Relaxed point defects in Zr5Al6 (Cmmm)

Each is one defect in a periodic cell, named by the atoms that it adds and removes. Nearby atoms may have rearranged, and its site needn't be the most stable one. Unless it was free, the lattice is the bulk crystal's, which may come from another functional.

One Zr vacancy (Al54Zr44, net moment 0.8 μB), relaxed in r2SCAN:
98
Lattice="0 0 9.9467 -12.9428 0 0 32.3569 -14.748 0" pbc="T T T"
Zr 12.943 -11.072 0.01
Zr 17.303 -11.058 0.026
Zr 21.525 -11.058 0.026
Zr 6.471 -3.673 0.027
Zr -8.637 -0.006 0.009
Zr -4.306 -0.006 0.009
Al 8.622 -8.149 0.19
Al 17.263 -8.149 0.19
Al 6.471 -6.605 0.165
Al 25.886 -13.481 1.657
Al 17.429 -13.42 1.657
Al 21.399 -13.42 1.657
Al 15.148 -12.099 1.657
Al 23.681 -12.099 1.657
Al 19.414 -9.382 1.657
Zr 10.909 -9.131 1.657
Zr 14.977 -9.131 1.657
Zr 0 -5.653 1.657
Zr 4.204 -5.527 1.657
Zr 8.739 -5.527 1.657
Al 0 -2.682 1.657
Al -4.301 -2.64 1.657
Al 4.301 -2.64 1.657
Al -6.471 -1.248 1.657
Al -2.147 -1.219 1.657
Al 2.147 -1.219 1.657
Al 8.622 -8.149 3.124
Al 17.263 -8.149 3.124
Al 6.471 -6.605 3.149
Zr 12.943 -11.072 3.304
Zr 17.303 -11.058 3.288
Zr 21.525 -11.058 3.288
Al 2.14 -6.61 3.34
Al 10.802 -6.61 3.34
Zr -2.143 -3.668 3.317
Zr 2.143 -3.668 3.317
Zr 6.471 -3.673 3.287
Zr 0 -0.051 3.341
Zr -8.637 -0.006 3.305
Zr -4.306 -0.006 3.305
Al 12.943 -8.142 3.419
Zr 19.414 -9.119 4.796
Al 17.271 -13.49 4.929
Al 21.557 -13.49 4.929
Al 15.113 -12.067 4.936
Al 23.716 -12.067 4.936
Zr 4.362 -5.686 4.927
Zr 8.581 -5.686 4.927
Al 25.886 -13.489 4.954
Al 19.414 -12.076 4.984
Zr 10.705 -9.127 4.961
Zr 15.18 -9.127 4.961
Zr 0 -5.62 5.02
Al -4.321 -2.704 4.961
Al 0 -2.691 5.004
Al 4.321 -2.704 4.961
Al -6.471 -1.264 4.985
Al -2.165 -1.265 4.993
Al 2.165 -1.265 4.993
Zr 19.414 -14.739 6.63
Zr 23.728 -14.728 6.63
Zr 28.043 -14.728 6.63
Zr 12.943 -11.098 6.63
Zr 17.257 -11.081 6.63
Zr 21.571 -11.081 6.63
Al 8.553 -8.183 6.63
Al 12.943 -8.177 6.63
Al 17.333 -8.183 6.63
Al 2.201 -6.631 6.63
Al 6.471 -6.638 6.63
Al 10.742 -6.631 6.63
Zr -2.188 -3.709 6.63
Zr 2.188 -3.709 6.63
Zr 6.471 -3.705 6.63
Zr 0 -5.62 8.241
Al 17.271 -13.49 8.332
Al 21.557 -13.49 8.332
Al 25.886 -13.489 8.306
Al 15.113 -12.067 8.324
Al 19.414 -12.076 8.276
Al 23.716 -12.067 8.324
Zr 10.705 -9.127 8.3
Zr 15.18 -9.127 8.3
Zr 4.362 -5.686 8.333
Zr 8.581 -5.686 8.333
Al -4.321 -2.704 8.299
Al 0 -2.691 8.256
Al 4.321 -2.704 8.299
Al -6.471 -1.264 8.276
Al -2.165 -1.265 8.267
Al 2.165 -1.265 8.267
Zr 19.414 -9.119 8.465
Al 12.943 -8.142 9.841
Al 2.14 -6.61 9.92
Al 10.802 -6.61 9.92
Zr -2.143 -3.668 9.943
Zr 2.143 -3.668 9.943
Zr 0 -0.051 9.919

One Al vacancy (Al53Zr45), relaxed in r2SCAN:
98
Lattice="0 0 9.9467 -12.9428 0 0 32.3569 -14.748 0" pbc="T T T"
Zr 19.414 -14.742 0
Zr 12.943 -11.082 0.02
Zr 17.251 -11.077 0.009
Zr 21.578 -11.077 0.009
Al 8.63 -8.14 0.013
Al 12.943 -8.145 0.003
Al 17.256 -8.14 0.013
Al 2.161 -6.603 0.012
Al 6.471 -6.596 0.017
Al 10.782 -6.603 0.012
Zr -2.168 -3.675 0.01
Zr 2.168 -3.675 0.01
Al 25.886 -13.707 1.658
Al 17.257 -13.495 1.658
Al 21.572 -13.495 1.658
Al 15.065 -12.121 1.658
Al 19.414 -12.073 1.658
Al 23.763 -12.121 1.658
Zr 10.792 -9.144 1.658
Zr 15.093 -9.144 1.658
Zr 19.414 -9.136 1.658
Zr 0 -5.615 1.658
Zr 4.319 -5.576 1.658
Zr 8.624 -5.576 1.658
Al 0 -2.673 1.658
Al -4.404 -2.558 1.658
Al 4.404 -2.558 1.658
Al -2.169 -1.265 1.658
Al 2.169 -1.265 1.658
Zr 19.414 -14.742 3.315
Zr 12.943 -11.082 3.296
Zr 17.251 -11.077 3.306
Zr 21.578 -11.077 3.306
Al 8.63 -8.14 3.302
Al 12.943 -8.145 3.312
Al 17.256 -8.14 3.302
Al 2.161 -6.603 3.304
Al 6.471 -6.596 3.298
Al 10.782 -6.603 3.304
Zr -2.168 -3.675 3.306
Zr 2.168 -3.675 3.306
Zr 6.471 -3.664 3.318
Zr -8.638 -0.012 3.318
Zr -4.305 -0.012 3.318
Al 25.886 -13.507 4.943
Al 17.259 -13.489 4.978
Al 21.569 -13.489 4.978
Al 15.094 -12.074 4.957
Al 19.414 -12.061 4.968
Al 23.735 -12.074 4.957
Zr 10.787 -9.125 4.972
Zr 15.098 -9.125 4.972
Zr 19.414 -9.118 4.968
Zr 0 -5.625 4.969
Zr 4.319 -5.615 4.969
Zr 8.623 -5.615 4.969
Al -4.325 -2.667 4.955
Al 0 -2.682 4.965
Al 4.325 -2.667 4.955
Al -6.471 -1.251 4.973
Al -2.158 -1.259 4.969
Al 2.158 -1.259 4.969
Zr 23.722 -14.735 6.631
Zr 28.049 -14.735 6.631
Zr 12.943 -11.082 6.631
Zr 17.247 -11.076 6.631
Zr 21.581 -11.076 6.631
Al 8.629 -8.145 6.631
Al 12.943 -8.148 6.631
Al 17.257 -8.145 6.631
Al 2.159 -6.601 6.631
Al 6.471 -6.61 6.631
Al 10.783 -6.601 6.631
Zr -2.167 -3.674 6.631
Zr 2.167 -3.674 6.631
Zr 6.471 -3.686 6.631
Zr 0 -0.001 6.631
Al 17.259 -13.489 8.285
Al 21.569 -13.489 8.285
Al 25.886 -13.507 8.32
Al 15.094 -12.074 8.305
Al 19.414 -12.061 8.294
Al 23.735 -12.074 8.305
Zr 10.787 -9.125 8.29
Zr 15.098 -9.125 8.29
Zr 19.414 -9.118 8.295
Zr 0 -5.625 8.294
Zr 4.319 -5.615 8.293
Zr 8.623 -5.615 8.293
Al -4.325 -2.667 8.307
Al 0 -2.682 8.297
Al 4.325 -2.667 8.307
Al -6.471 -1.251 8.289
Al -2.158 -1.259 8.294
Al 2.158 -1.259 8.294
Zr 6.471 -3.664 9.944
Zr -8.638 -0.012 9.944
Zr -4.305 -0.012 9.944
